Relaxed structures from a DFT study of SiH3F adsorbed on Ni/Si-terminated NiSi(111)

They can include metastable forms and reference structures, such as a clean host or a free molecule. Learned potentials proposed many of the starting structures, and made any amorphous part.

A slab (FH3Ni42Si49), relaxed in rev-vdW-DF2 with the first 51 atoms held:
95
Lattice="12.2077 0 0 -3.6401 9.4845 0 0 0 25" pbc="T T F"
Si 10.925 0.632 6
Si 5.643 3.794 6
Si 0.36 6.955 6
Ni 10.224 2.833 6.214
Ni 4.942 5.995 6.214
Ni -0.341 9.156 6.214
Si 5.426 0.475 6.349
Si 0.144 3.637 6.349
Si 7.069 6.798 6.349
Si 1.746 1.488 6.425
Si 8.671 4.65 6.425
Si 3.389 7.811 6.425
Ni 3.874 2.291 6.56
Ni -1.409 5.453 6.56
Ni 5.516 8.614 6.56
Si 8.455 1.331 6.774
Si 3.172 4.492 6.774
Si -2.11 7.654 6.774
Ni 6.365 2.25 7.511
Ni 1.083 5.412 7.511
Ni 8.008 8.573 7.511
Ni -0.119 1.743 7.78
Ni 6.806 4.905 7.78
Ni 1.523 8.066 7.78
Si 9.998 2.662 8.517
Si 4.716 5.824 8.517
Si -0.567 8.985 8.517
Ni 2.372 1.702 8.731
Ni 9.297 4.863 8.731
Ni 4.015 8.025 8.731
Si 6.102 0.357 8.942
Si 4.499 2.505 8.866
Si 0.82 3.518 8.942
Si -0.783 5.667 8.866
Si 7.745 6.68 8.942
Si 6.142 8.828 8.866
Ni 8.229 1.16 9.077
Ni 2.947 4.321 9.077
Ni -2.336 7.483 9.077
Si 0.603 0.2 9.291
Si 7.528 3.361 9.291
Si 2.246 6.522 9.291
Ni 10.721 1.119 10.028
Ni 5.438 4.28 10.028
Ni 0.156 7.441 10.028
Ni 4.236 0.612 10.296
Ni -1.046 3.773 10.296
Ni 5.879 6.934 10.296
Si 2.147 1.531 11.033
Si 9.072 4.692 11.033
Si 3.789 7.854 11.033
Ni 6.725 0.555 11.227
Ni 1.44 3.717 11.229
Ni 8.367 6.878 11.228
Si 8.862 1.345 11.416
Si 3.578 4.504 11.414
Si -1.704 7.668 11.415
Si 5.171 2.364 11.488
Si -0.111 5.531 11.48
Si 6.813 8.689 11.487
Ni 0.382 0.003 11.572
Ni 7.305 3.164 11.569
Ni 2.025 6.327 11.573
Si -0.318 2.224 11.796
Si 6.607 5.386 11.794
Si 1.325 8.548 11.795
Ni 4.482 6.3 12.543
Ni -0.802 9.462 12.546
Ni 9.755 3.142 12.558
Ni 3.288 2.615 12.857
Ni -1.997 5.779 12.852
Ni 4.927 8.937 12.857
Si 6.556 0.296 13.634
Si 1.281 3.452 13.638
Si 8.198 6.609 13.634
Ni 5.717 2.529 13.719
Ni 0.444 5.693 13.706
Ni 7.365 8.848 13.714
Si 0.929 0.045 13.936
Si 7.847 3.21 13.933
Si 2.577 6.37 13.936
Si 9.497 1.235 14.023
Ni -0.502 1.868 13.992
Si 4.211 4.406 14.033
Ni 6.418 5.03 13.986
Si -1.067 7.564 14.033
Ni 1.143 8.19 13.987
Si 4.199 0.908 14.236
Si -1.07 4.077 14.204
Si 5.843 7.233 14.234
H 9.337 4.235 16.142
H 10.248 2.215 17.178
Si 10.124 3.691 17.302
H -0.757 4.357 17.408
F 9.285 4.029 18.64

A slab (FH3Ni42Si49), relaxed in rev-vdW-DF2 with the first 51 atoms held:
95
Lattice="12.2077 0 0 -3.6401 9.4845 0 0 0 25" pbc="T T F"
Si 10.925 0.632 6
Si 5.643 3.794 6
Si 0.36 6.955 6
Ni 10.224 2.833 6.214
Ni 4.942 5.995 6.214
Ni -0.341 9.156 6.214
Si 5.426 0.475 6.349
Si 0.144 3.637 6.349
Si 7.069 6.798 6.349
Si 1.746 1.488 6.425
Si 8.671 4.65 6.425
Si 3.389 7.811 6.425
Ni 3.874 2.291 6.56
Ni -1.409 5.453 6.56
Ni 5.516 8.614 6.56
Si 8.455 1.331 6.774
Si 3.172 4.492 6.774
Si -2.11 7.654 6.774
Ni 6.365 2.25 7.511
Ni 1.083 5.412 7.511
Ni 8.008 8.573 7.511
Ni -0.119 1.743 7.78
Ni 6.806 4.905 7.78
Ni 1.523 8.066 7.78
Si 9.998 2.662 8.517
Si 4.716 5.824 8.517
Si -0.567 8.985 8.517
Ni 2.372 1.702 8.731
Ni 9.297 4.863 8.731
Ni 4.015 8.025 8.731
Si 6.102 0.357 8.942
Si 4.499 2.505 8.866
Si 0.82 3.518 8.942
Si -0.783 5.667 8.866
Si 7.745 6.68 8.942
Si 6.142 8.828 8.866
Ni 8.229 1.16 9.077
Ni 2.947 4.321 9.077
Ni -2.336 7.483 9.077
Si 0.603 0.2 9.291
Si 7.528 3.361 9.291
Si 2.246 6.522 9.291
Ni 10.721 1.119 10.028
Ni 5.438 4.28 10.028
Ni 0.156 7.441 10.028
Ni 4.236 0.612 10.296
Ni -1.046 3.773 10.296
Ni 5.879 6.934 10.296
Si 2.147 1.531 11.033
Si 9.072 4.692 11.033
Si 3.789 7.854 11.033
Ni 6.723 0.556 11.23
Ni 1.442 3.716 11.222
Ni 8.367 6.878 11.227
Si 8.86 1.342 11.414
Si 3.577 4.505 11.413
Si -1.704 7.665 11.416
Si 5.171 2.368 11.486
Si -0.112 5.526 11.491
Si 6.814 8.687 11.49
Ni 0.381 0.003 11.571
Ni 7.307 3.166 11.573
Ni 2.023 6.327 11.573
Si -0.317 2.225 11.792
Si 6.607 5.386 11.795
Si 1.326 8.546 11.792
Ni 9.765 3.138 12.542
Ni 4.481 6.299 12.544
Ni -0.806 9.462 12.55
Ni 3.285 2.618 12.857
Ni -1.998 5.777 12.858
Ni 4.931 8.937 12.857
Si 6.562 0.284 13.638
Si 1.27 3.457 13.624
Si 8.196 6.618 13.633
Ni 5.724 2.526 13.716
Ni 0.433 5.69 13.72
Ni 7.358 8.851 13.721
Si 0.923 0.038 13.935
Si 7.859 3.207 13.936
Si 2.57 6.359 13.937
Si 9.497 1.246 14.03
Ni -0.5 1.866 13.985
Si 4.214 4.406 14.032
Ni 6.425 5.027 13.988
Si -1.071 7.566 14.035
Ni 1.141 8.186 13.985
Si 4.212 0.907 14.203
Si -1.087 4.07 14.238
Si 5.839 7.23 14.238
H 2.102 3.573 16.52
F 2.347 1.078 16.758
Si 1.741 2.434 17.411
H 0.267 2.281 17.517
H 2.368 2.592 18.75

A slab (FH3Ni42Si49), relaxed in rev-vdW-DF2 with the first 51 atoms held:
95
Lattice="12.2077 0 0 -3.6401 9.4845 0 0 0 25" pbc="T T F"
Si 10.925 0.632 6
Si 5.643 3.794 6
Si 0.36 6.955 6
Ni 10.224 2.833 6.214
Ni 4.942 5.995 6.214
Ni -0.341 9.156 6.214
Si 5.426 0.475 6.349
Si 0.144 3.637 6.349
Si 7.069 6.798 6.349
Si 1.746 1.488 6.425
Si 8.671 4.65 6.425
Si 3.389 7.811 6.425
Ni 3.874 2.291 6.56
Ni -1.409 5.453 6.56
Ni 5.516 8.614 6.56
Si 8.455 1.331 6.774
Si 3.172 4.492 6.774
Si -2.11 7.654 6.774
Ni 6.365 2.25 7.511
Ni 1.083 5.412 7.511
Ni 8.008 8.573 7.511
Ni -0.119 1.743 7.78
Ni 6.806 4.905 7.78
Ni 1.523 8.066 7.78
Si 9.998 2.662 8.517
Si 4.716 5.824 8.517
Si -0.567 8.985 8.517
Ni 2.372 1.702 8.731
Ni 9.297 4.863 8.731
Ni 4.015 8.025 8.731
Si 6.102 0.357 8.942
Si 4.499 2.505 8.866
Si 0.82 3.518 8.942
Si -0.783 5.667 8.866
Si 7.745 6.68 8.942
Si 6.142 8.828 8.866
Ni 8.229 1.16 9.077
Ni 2.947 4.321 9.077
Ni -2.336 7.483 9.077
Si 0.603 0.2 9.291
Si 7.528 3.361 9.291
Si 2.246 6.522 9.291
Ni 10.721 1.119 10.028
Ni 5.438 4.28 10.028
Ni 0.156 7.441 10.028
Ni 4.236 0.612 10.296
Ni -1.046 3.773 10.296
Ni 5.879 6.934 10.296
Si 2.147 1.531 11.033
Si 9.072 4.692 11.033
Si 3.789 7.854 11.033
Ni 6.722 0.557 11.233
Ni 1.441 3.716 11.222
Ni 8.367 6.878 11.228
Si 8.861 1.343 11.415
Si 3.578 4.506 11.413
Si -1.702 7.665 11.419
Si 5.172 2.37 11.481
Si -0.112 5.527 11.489
Si 6.814 8.687 11.487
Ni 0.38 0.004 11.569
Ni 7.308 3.166 11.574
Ni 2.024 6.326 11.572
Si -0.319 2.225 11.794
Si 6.608 5.387 11.794
Si 1.326 8.545 11.791
Ni 9.767 3.138 12.543
Ni 4.482 6.299 12.545
Ni -0.808 9.463 12.555
Ni 3.286 2.618 12.849
Ni -1.997 5.776 12.859
Ni 4.933 8.937 12.858
Si 6.564 0.281 13.642
Si 1.273 3.454 13.624
Si 8.198 6.617 13.635
Ni 5.726 2.525 13.712
Ni 0.437 5.687 13.716
Ni 7.359 8.85 13.718
Si 0.922 0.039 13.929
Si 7.861 3.205 13.936
Si 2.571 6.359 13.936
Si 9.499 1.245 14.032
Ni -0.498 1.867 13.989
Si 4.216 4.402 14.032
Ni 6.427 5.025 13.986
Si -1.068 7.56 14.036
Ni 1.141 8.186 13.984
Si 4.211 0.911 14.197
Si -1.085 4.071 14.24
Si 5.841 7.228 14.236
H 2.527 1.037 16.018
H 1.768 3.316 16.488
Si 1.774 1.912 16.988
H 0.404 1.394 17.236
F 2.595 1.878 18.375

A slab (FH3Ni42Si49), relaxed in rev-vdW-DF2 with the first 51 atoms held:
95
Lattice="12.2077 0 0 -3.6401 9.4845 0 0 0 25" pbc="T T F"
Si 10.925 0.632 6
Si 5.643 3.794 6
Si 0.36 6.955 6
Ni 10.224 2.833 6.214
Ni 4.942 5.995 6.214
Ni -0.341 9.156 6.214
Si 5.426 0.475 6.349
Si 0.144 3.637 6.349
Si 7.069 6.798 6.349
Si 1.746 1.488 6.425
Si 8.671 4.65 6.425
Si 3.389 7.811 6.425
Ni 3.874 2.291 6.56
Ni -1.409 5.453 6.56
Ni 5.516 8.614 6.56
Si 8.455 1.331 6.774
Si 3.172 4.492 6.774
Si -2.11 7.654 6.774
Ni 6.365 2.25 7.511
Ni 1.083 5.412 7.511
Ni 8.008 8.573 7.511
Ni -0.119 1.743 7.78
Ni 6.806 4.905 7.78
Ni 1.523 8.066 7.78
Si 9.998 2.662 8.517
Si 4.716 5.824 8.517
Si -0.567 8.985 8.517
Ni 2.372 1.702 8.731
Ni 9.297 4.863 8.731
Ni 4.015 8.025 8.731
Si 6.102 0.357 8.942
Si 4.499 2.505 8.866
Si 0.82 3.518 8.942
Si -0.783 5.667 8.866
Si 7.745 6.68 8.942
Si 6.142 8.828 8.866
Ni 8.229 1.16 9.077
Ni 2.947 4.321 9.077
Ni -2.336 7.483 9.077
Si 0.603 0.2 9.291
Si 7.528 3.361 9.291
Si 2.246 6.522 9.291
Ni 10.721 1.119 10.028
Ni 5.438 4.28 10.028
Ni 0.156 7.441 10.028
Ni 4.236 0.612 10.296
Ni -1.046 3.773 10.296
Ni 5.879 6.934 10.296
Si 2.147 1.531 11.033
Si 9.072 4.692 11.033
Si 3.789 7.854 11.033
Ni 6.724 0.554 11.222
Ni 1.442 3.717 11.228
Ni 8.364 6.881 11.233
Si 8.86 1.345 11.413
Si 3.58 4.504 11.419
Si -1.705 7.666 11.414
Si 5.17 2.365 11.489
Si -0.112 5.526 11.487
Si 6.814 8.693 11.481
Ni 0.382 0.004 11.574
Ni 7.306 3.164 11.572
Ni 2.022 6.327 11.569
Si -0.318 2.225 11.795
Si 6.609 5.384 11.791
Si 1.324 8.548 11.794
Ni 9.764 3.137 12.546
Ni -0.799 9.461 12.543
Ni 4.474 6.301 12.555
Ni 4.929 8.941 12.849
Ni 3.285 2.615 12.86
Ni -1.993 5.775 12.857
Si 6.555 0.293 13.624
Si 1.273 3.456 13.635
Si 8.206 6.604 13.642
Ni 5.72 2.525 13.717
Ni 0.433 5.688 13.718
Ni 7.369 8.848 13.712
Si 0.936 0.044 13.937
Si 7.854 3.197 13.936
Si 2.564 6.362 13.928
Si 9.498 1.24 14.032
Ni -0.498 1.864 13.986
Si 4.214 4.399 14.036
Ni 6.423 5.024 13.984
Si -1.067 7.568 14.033
Ni 1.144 8.189 13.989
Si 4.197 0.909 14.24
Si -1.084 4.067 14.236
Si 5.854 7.233 14.198
H 4.169 7.354 16.029
H 7.038 0.146 16.495
Si 3.406 8.226 16.994
H 2.036 7.704 17.236
F 4.221 8.193 18.386
